Relaxed crystal structures

RbRh2O4 (P2/m), relaxed in r2SCAN:
{"group": "P2/m", "cell": {"a": 5.259, "b": 3.123, "c": 6.537, "beta": 88.95}, "sites": [["Rb", "1a", 0, 0, 0], ["Rh", "1c", 0, 0, 0.5], ["Rh", "1h", 0.5, 0.5, 0.5], ["O", "2m", 0.3388, 0, 0.3539], ["O", "2n", 0.159, 0.5, 0.6515]]}

Rb2Os2O9 (R-3m), relaxed in r2SCAN:
{"group": "R-3m", "cell": {"a": 6.103, "c": 24.922}, "sites": [["Rb", "6c", 0, 0, 0.3602], ["Os", "6c", 0, 0, 0.0796], ["O", "3a", 0, 0, 0], ["O", "6c", 0, 0, 0.1484], ["O", "18h", 0.8361, 0.1639, 0.0716]]}

Rb2U3O10 (I4/mmm), relaxed in r2SCAN:
{"group": "I4/mmm", "cell": {"a": 4.264, "c": 25.271}, "sites": [["Rb", "4e", 0.5, 0.5, 0.0873], ["U", "2a", 0, 0, 0], ["U", "4e", 0, 0, 0.1753], ["O", "4c", 0, 0.5, 0], ["O", "4e", 0, 0, 0.0785], ["O", "8g", 0, 0.5, 0.1623], ["O", "4e", 0, 0, 0.2472]]}

RbU2O6 (P4/nmm), relaxed in r2SCAN:
{"group": "P4/nmm", "origin": 2, "cell": {"a": 6.025, "c": 8.541}, "sites": [["Rb", "2a", 0.75, 0.25, 0], ["U", "2c", 0.25, 0.25, 0.257], ["U", "2c", 0.25, 0.25, 0.7445], ["O", "2c", 0.25, 0.25, 0.0171], ["O", "2c", 0.25, 0.25, 0.4896], ["O", "8j", 0.5131, 0.5131, 0.2429]]}

Rb2Os3O13 (C2), relaxed in r2SCAN:
{"group": "C2", "cell": {"a": 7.564, "b": 8.505, "c": 12.308, "beta": 114.84}, "sites": [["Rb", "4c", 0.4965, 0.983, 0.194], ["Os", "4c", -0.0295, -0.0168, 0.1502], ["Os", "2b", 0, 0.1614, 0.5], ["O", "2a", 0, -0.0009, 0], ["O", "4c", -0.0665, 0.9703, 0.2808], ["O", "4c", 0.7222, -0.0102, 0.058], ["O", "4c", 0.1108, 0.1527, 0.1922], ["O", "4c", 0.0983, 0.8078, 0.1726], ["O", "4c", 0.4777, 0.7808, 0.3845], ["O", "4c", 0.2952, 0.5508, 0.4608]]}

Rb2Si4O9 (R-3m), relaxed in r2SCAN:
{"group": "R-3m", "cell": {"a": 5.509, "c": 22.526}, "sites": [["Rb", "6c", 0, 0, 0.3692], ["Si", "6c", 0, 0, 0.077], ["Si", "6c", 0, 0, 0.2243], ["O", "3a", 0, 0, 0], ["O", "6c", 0, 0, 0.1548], ["O", "18h", 0.1555, 0.8445, 0.7446]]}

Rb2Ti4O9 (P-1), no spin, relaxed in r2SCAN:
{"group": "P-1", "cell": {"a": 6.086, "b": 6.061, "c": 8.484, "alpha": 106.55, "beta": 89.94, "gamma": 119.99}, "sites": [["Rb", "2i", 0.3938, 0.7863, 0.1247], ["Ti", "2i", 0.0938, 0.1905, 0.229], ["Ti", "2i", 0.2248, 0.4459, 0.6765], ["O", "1a", 0, 0, 0], ["O", "2i", 0.0689, 0.1216, 0.7138], ["O", "2i", 0.0858, 0.639, 0.7934], ["O", "2i", 0.2109, 0.4206, 0.4661], ["O", "2i", 0.444, 0.3522, 0.2066]]}

Rb2Ge4O9 (C2/m), relaxed in r2SCAN:
{"group": "C2/m", "cell": {"a": 9.902, "b": 5.815, "c": 8.038, "beta": 108.89}, "sites": [["Rb", "4i", 0.4042, 0, 0.14], ["Ge", "4i", 0.1027, 0, 0.2321], ["Ge", "4i", 0.219, 0, 0.6695], ["O", "2a", 0, 0, 0], ["O", "4i", 0.0491, 0, 0.6914], ["O", "4i", 0.2316, 0, 0.4618], ["O", "8j", 0.1822, 0.2724, 0.1984]]}

Rb2Fe4O9 (R-3m), relaxed in r2SCAN:
{"group": "R-3m", "cell": {"a": 6.023, "c": 23.241}, "sites": [["Rb", "6c", 0, 0, 0.3764], ["Fe", "6c", 0, 0, 0.0788], ["Fe", "6c", 0, 0, 0.2302], ["O", "3a", 0, 0, 0], ["O", "6c", 0, 0, 0.1584], ["O", "18h", 0.1544, 0.8456, 0.7401]]}
